Relaxed structures from a DFT study of an adlayer of CO on Si-terminated MnP-type RhSi(011) (axes b < a < c)

They can include metastable forms and reference structures, such as a clean host or a free molecule. Learned potentials proposed many of the starting structures, and made any amorphous part.

A slab (C23O23Rh48Si48), relaxed in rev-vdW-DF2 with the first 48 atoms held:
142
Lattice="13.2151 0 0 -5.5688 11.9845 0 0 0 25" pbc="T T F"
Si 12.645 1.027 6
Si 5.431 1.414 6
Si 7.949 4.023 6
Si 0.735 4.41 6
Si 3.253 7.019 6
Si 9.255 7.406 6
Si -1.443 10.016 6
Si 4.559 10.403 6
Rh 10.353 0.718 6.726
Rh 1.421 2.201 6.726
Rh 5.657 3.714 6.726
Rh 9.94 5.197 6.726
Rh 0.961 6.71 6.726
Rh 5.244 8.194 6.726
Rh -3.735 9.707 6.726
Rh 0.548 11.19 6.726
Rh 3.475 0.243 6.992
Rh 7.711 1.756 6.992
Rh -1.221 3.239 6.992
Rh 3.015 4.752 6.992
Rh 7.298 6.235 6.992
Rh -1.681 7.748 6.992
Rh 2.602 9.231 6.992
Rh 6.838 10.744 6.992
Si 3.701 2.543 7.718
Si 9.702 2.93 7.718
Si -0.995 5.539 7.718
Si 5.006 5.926 7.718
Si 7.524 8.535 7.718
Si 0.31 8.922 7.718
Si 2.828 11.531 7.718
Si -4.386 11.918 7.718
Si 0.161 2.173 8.795
Si 6.162 2.559 8.795
Si 8.68 5.169 8.795
Si 1.466 5.556 8.795
Si 3.984 8.165 8.795
Si -3.23 8.552 8.795
Si -0.712 11.161 8.795
Si 5.289 11.548 8.795
Rh 6.848 0.35 9.521
Rh 11.084 1.863 9.521
Rh 2.152 3.346 9.521
Rh 6.388 4.859 9.521
Rh -2.544 6.343 9.521
Rh 1.692 7.856 9.521
Rh 5.975 9.339 9.521
Rh -3.004 10.852 9.521
Rh 4.21 1.391 9.816
Rh 8.438 2.906 9.758
Rh -0.483 4.422 9.839
Rh 8.057 7.417 9.825
Rh -0.954 8.886 9.787
Rh 3.328 10.404 9.775
Rh 7.601 11.927 9.848
Rh 3.771 5.911 9.924
Si 9.124 0.712 10.498
Si 1.971 1.094 10.498
Si 5.799 7.07 10.511
Si 8.299 9.709 10.528
Si 10.401 4.111 10.585
Si -0.249 6.718 10.567
Si 1.007 10.093 10.594
Si 4.475 3.681 10.665
Si 11.654 0.89 11.539
Si 4.827 9.482 11.522
Si 5.67 0.592 11.604
Si 1.034 3.551 11.587
Si 7.157 4.017 11.608
Si 9.617 6.559 11.586
Si 2.319 6.91 11.609
Si -2.198 9.972 11.61
Rh 7.722 1.773 12.403
Rh 2.638 9.322 12.394
Rh -1.282 3.153 12.481
Rh 7.376 6.324 12.549
Rh 6.773 10.703 12.459
Rh 0.672 1.224 12.561
Rh -1.669 7.777 12.557
Rh 3.532 0.223 12.728
Rh 3.111 4.698 12.708
Rh 4.499 7.198 12.65
Rh 0.346 5.641 12.791
Rh 8.881 8.696 12.798
Rh 4.207 11.676 12.798
Rh 9.339 4.271 12.912
Rh -0.003 10.14 13.008
Si 2.697 2.39 13.214
Si 6.456 8.48 13.249
Si 9.979 2.028 13.281
Si 5.474 5.098 13.312
Si -1.927 5.488 13.297
Si -4.17 11.053 13.254
Si 1.841 11.56 13.266
Rh 5.216 2.726 13.35
Si 0.901 7.932 13.365
C -0.476 2.171 14.055
C -2.687 8.508 14.108
C 3.444 10.094 14.067
C 5.86 11.341 14.095
C 7.032 2.3 14.173
C 8.194 7.109 14.186
C 3.017 4.832 14.584
C 0.429 5.027 14.603
C 3.738 7.343 14.593
C -1.69 11.925 14.551
C 9.053 4.323 14.815
C 2.044 7.566 14.94
C -0.131 9.745 14.888
C 2.189 2.197 15.026
C 6.451 8.695 15.146
C -4.323 11.065 15.128
C 9.96 1.752 15.228
O -0.642 2.114 15.222
C 4.811 2.603 15.215
C 5.878 5.286 15.204
C -1.922 5.954 15.168
O -2.654 8.813 15.244
O 3.697 9.825 15.195
C 1.769 11.756 15.154
O 7.414 2.383 15.297
O 8.517 6.914 15.304
O 5.983 11.479 15.255
O 4.408 7.227 15.584
O 0.433 4.666 15.699
O 3.099 4.787 15.737
O -1.569 11.89 15.704
O 9.109 4.383 15.964
O -0.1 9.53 16.018
O 1.877 1.972 16.107
O 1.754 7.507 16.094
O 6.348 5.196 16.241
O -1.909 6.338 16.242
O -4.559 11.082 16.248
O 9.907 1.408 16.311
O 6.595 8.941 16.252
O 1.74 11.723 16.299
O 4.798 2.562 16.364
O 11.58 3.496 17.978
C -0.68 3.117 18.46
C 0.596 6.458 18.779
O 1.355 7.071 19.355

A slab (C23O23Rh48Si48), relaxed in rev-vdW-DF2 with the first 48 atoms held:
142
Lattice="13.2151 0 0 -5.5688 11.9845 0 0 0 25" pbc="T T F"
Si 12.645 1.027 6
Si 5.431 1.414 6
Si 7.949 4.023 6
Si 0.735 4.41 6
Si 3.253 7.019 6
Si 9.255 7.406 6
Si -1.443 10.016 6
Si 4.559 10.403 6
Rh 10.353 0.718 6.726
Rh 1.421 2.201 6.726
Rh 5.657 3.714 6.726
Rh 9.94 5.197 6.726
Rh 0.961 6.71 6.726
Rh 5.244 8.194 6.726
Rh -3.735 9.707 6.726
Rh 0.548 11.19 6.726
Rh 3.475 0.243 6.992
Rh 7.711 1.756 6.992
Rh -1.221 3.239 6.992
Rh 3.015 4.752 6.992
Rh 7.298 6.235 6.992
Rh -1.681 7.748 6.992
Rh 2.602 9.231 6.992
Rh 6.838 10.744 6.992
Si 3.701 2.543 7.718
Si 9.702 2.93 7.718
Si -0.995 5.539 7.718
Si 5.006 5.926 7.718
Si 7.524 8.535 7.718
Si 0.31 8.922 7.718
Si 2.828 11.531 7.718
Si -4.386 11.918 7.718
Si 0.161 2.173 8.795
Si 6.162 2.559 8.795
Si 8.68 5.169 8.795
Si 1.466 5.556 8.795
Si 3.984 8.165 8.795
Si -3.23 8.552 8.795
Si -0.712 11.161 8.795
Si 5.289 11.548 8.795
Rh 6.848 0.35 9.521
Rh 11.084 1.863 9.521
Rh 2.152 3.346 9.521
Rh 6.388 4.859 9.521
Rh -2.544 6.343 9.521
Rh 1.692 7.856 9.521
Rh 5.975 9.339 9.521
Rh -3.004 10.852 9.521
Rh 4.207 1.38 9.768
Rh 8.459 2.959 9.771
Rh -0.536 4.344 9.785
Rh 3.777 5.935 9.815
Rh 8.026 7.37 9.811
Rh -0.957 8.873 9.76
Rh 7.607 11.931 9.845
Rh 3.318 10.39 9.873
Si 9.13 0.762 10.393
Si 1.943 1.113 10.527
Si 4.48 3.695 10.522
Si 5.779 7.055 10.548
Si 10.42 4.117 10.602
Si -0.251 6.671 10.597
Si 8.315 9.678 10.596
Si 0.995 10.072 10.645
Si 4.757 9.357 11.53
Si 5.726 0.497 11.551
Si 11.681 0.955 11.579
Si 0.903 3.603 11.576
Si 7.118 4.044 11.616
Si 9.557 6.666 11.589
Si 2.285 6.861 11.613
Si -2.105 10.066 11.58
Rh 7.701 1.715 12.265
Rh 3.036 4.533 12.254
Rh 6.732 10.566 12.306
Rh 4.215 11.633 12.449
Rh 3.548 0.44 12.542
Rh -1.723 7.855 12.532
Rh 0.645 1.069 12.724
Rh -1.249 3.245 12.675
Rh 7.439 6.352 12.727
Rh 4.529 7.071 12.705
Rh 2.604 9.295 12.673
Rh 9.316 4.171 12.838
Rh 5.173 2.756 12.876
Rh 0.422 5.767 12.9
Rh -0.015 10.408 12.979
Si -1.945 5.525 13.227
Si 6.494 8.438 13.206
Si 2.433 2.491 13.25
Si 0.594 8.111 13.298
Si -3.825 11.101 13.314
Si 9.873 1.878 13.359
Rh 8.952 8.868 13.386
Si 2.032 11.604 13.446
Si 5.516 5.046 13.552
C 5.566 10.995 13.89
C 6.81 2.28 13.979
C 3.994 4.142 14.051
C 4.412 1.258 14.191
C -2.442 8.382 14.29
C 3.734 6.77 14.441
C 8.046 6.405 14.508
C 3.052 9.322 14.494
C 0.093 0.79 14.551
C -1.077 3.142 14.559
C 0.826 5.324 14.72
C 9.09 3.983 14.756
C -0.263 10.544 14.891
O 7.011 2.37 15.145
C -1.959 5.752 15.124
C 6.026 8.33 15.077
O 5.535 10.818 15.056
C 9.525 1.186 15.189
C 2.465 2.861 15.162
C 0.672 8.007 15.212
C 8.438 9.124 15.215
C -3.319 11.395 15.151
C 8.199 0.151 15.259
O 3.473 3.855 15.282
O 4.559 1.163 15.353
O -2.111 8.526 15.419
C 5.942 4.883 15.472
O 3.332 6.612 15.511
O -0.228 0.578 15.634
O 8.297 6.436 15.642
O 3.241 9.352 15.632
O -1.053 3.166 15.71
O 0.981 5.143 15.847
O 9.175 3.939 15.905
O -0.262 10.638 16.035
O 1.905 2.431 16.121
O 10.152 1.295 16.198
O 5.727 8.07 16.151
O -2.933 11.505 16.218
O -1.908 5.916 16.253
O 0.685 7.909 16.348
O 8.36 9.339 16.343
O 2.295 11.781 16.346
O 5.836 4.786 16.602
C -1.783 8.667 18.605
O -2.542 9.501 18.728

A slab (C23O23Rh48Si48), relaxed in rev-vdW-DF2 with the first 48 atoms held:
142
Lattice="13.2151 0 0 -5.5688 11.9845 0 0 0 25" pbc="T T F"
Si 12.645 1.027 6
Si 5.431 1.414 6
Si 7.949 4.023 6
Si 0.735 4.41 6
Si 3.253 7.019 6
Si 9.255 7.406 6
Si -1.443 10.016 6
Si 4.559 10.403 6
Rh 10.353 0.718 6.726
Rh 1.421 2.201 6.726
Rh 5.657 3.714 6.726
Rh 9.94 5.197 6.726
Rh 0.961 6.71 6.726
Rh 5.244 8.194 6.726
Rh -3.735 9.707 6.726
Rh 0.548 11.19 6.726
Rh 3.475 0.243 6.992
Rh 7.711 1.756 6.992
Rh -1.221 3.239 6.992
Rh 3.015 4.752 6.992
Rh 7.298 6.235 6.992
Rh -1.681 7.748 6.992
Rh 2.602 9.231 6.992
Rh 6.838 10.744 6.992
Si 3.701 2.543 7.718
Si 9.702 2.93 7.718
Si -0.995 5.539 7.718
Si 5.006 5.926 7.718
Si 7.524 8.535 7.718
Si 0.31 8.922 7.718
Si 2.828 11.531 7.718
Si -4.386 11.918 7.718
Si 0.161 2.173 8.795
Si 6.162 2.559 8.795
Si 8.68 5.169 8.795
Si 1.466 5.556 8.795
Si 3.984 8.165 8.795
Si -3.23 8.552 8.795
Si -0.712 11.161 8.795
Si 5.289 11.548 8.795
Rh 6.848 0.35 9.521
Rh 11.084 1.863 9.521
Rh 2.152 3.346 9.521
Rh 6.388 4.859 9.521
Rh -2.544 6.343 9.521
Rh 1.692 7.856 9.521
Rh 5.975 9.339 9.521
Rh -3.004 10.852 9.521
Rh 4.194 1.351 9.775
Rh 8.468 2.961 9.817
Rh -0.5 4.374 9.754
Rh 3.761 5.9 9.769
Rh 8 7.351 9.799
Rh -0.935 8.905 9.831
Rh 3.349 10.417 9.829
Rh 7.599 11.908 9.853
Si 9.111 0.74 10.477
Si 1.956 1.085 10.482
Si 10.455 4.131 10.504
Si 4.48 3.662 10.555
Si -0.23 6.677 10.598
Si 5.736 7.066 10.591
Si 8.304 9.649 10.609
Si 1.029 10.106 10.564
Si 11.659 0.912 11.527
Si 0.963 3.646 11.549
Si 4.836 9.436 11.545
Si 5.646 0.519 11.59
Si 6.97 3.875 11.597
Si 9.509 6.625 11.618
Si 2.375 6.931 11.598
Si -2.37 9.879 11.632
Rh 7.749 1.579 12.325
Rh 3.046 4.738 12.378
Rh -1.602 7.544 12.448
Rh 0.645 1.278 12.547
Rh -1.24 3.241 12.502
Rh 2.551 9.205 12.456
Rh 6.738 10.773 12.504
Rh 9.166 4.128 12.626
Rh 3.455 0.279 12.694
Rh 7.347 6.371 12.713
Rh 4.071 11.587 12.731
Rh -0.142 10.143 12.764
Rh 5.131 2.733 12.866
Rh 4.612 7.283 12.86
Rh 8.985 8.847 12.967
Si 10.056 2.06 13.125
Si 2.7 2.485 13.125
Si 5.344 5.066 13.245
Si -2.035 5.36 13.197
Rh 0.544 5.592 13.28
Si 6.598 8.555 13.305
Si -4.201 11.16 13.284
Si 1.639 11.52 13.376
Si 0.806 7.984 13.581
C 8.933 1.095 14.113
C -0.399 2.218 14.088
C 3.371 10.014 14.053
C 5.736 11.396 14.081
C 2.406 5.204 14.16
C 8.467 3.795 14.401
C -0.962 7.597 14.375
C 7.773 6.353 14.546
C 3.644 0.263 14.568
C 5.56 2.3 14.681
C -0.627 10.028 14.651
C 4.266 7.364 14.752
C -3.789 8.719 14.827
C 2.367 2.567 15
C 0.126 5.1 15.078
C 10.712 5.334 15.079
C -4.475 11.477 15.132
C 5.444 4.96 15.162
C 6.595 8.881 15.184
O 3.542 9.883 15.217
O 5.758 11.678 15.22
O -0.521 2.19 15.257
O 2.769 5.233 15.29
C 1.841 11.877 15.322
O 8.516 0.842 15.355
C 1.36 7.945 15.434
O 8.114 3.594 15.478
O -1.439 7.37 15.452
O 3.749 0.318 15.718
O 7.967 6.41 15.686
O 5.793 2.126 15.797
O -0.804 9.947 15.784
O 4.274 7.443 15.903
O -3.61 8.819 15.962
O 2.124 2.58 16.117
O 10.431 5.011 16.138
O 0.084 4.853 16.2
O -4.806 11.759 16.191
O 5.527 4.876 16.297
O 6.64 9.18 16.287
O 1.349 11.52 16.337
O 1.292 7.864 16.572
C 10.523 1.964 17.48
O 10.854 1.113 18.151
C -2.418 10.515 18.541
O -1.694 9.785 19.017
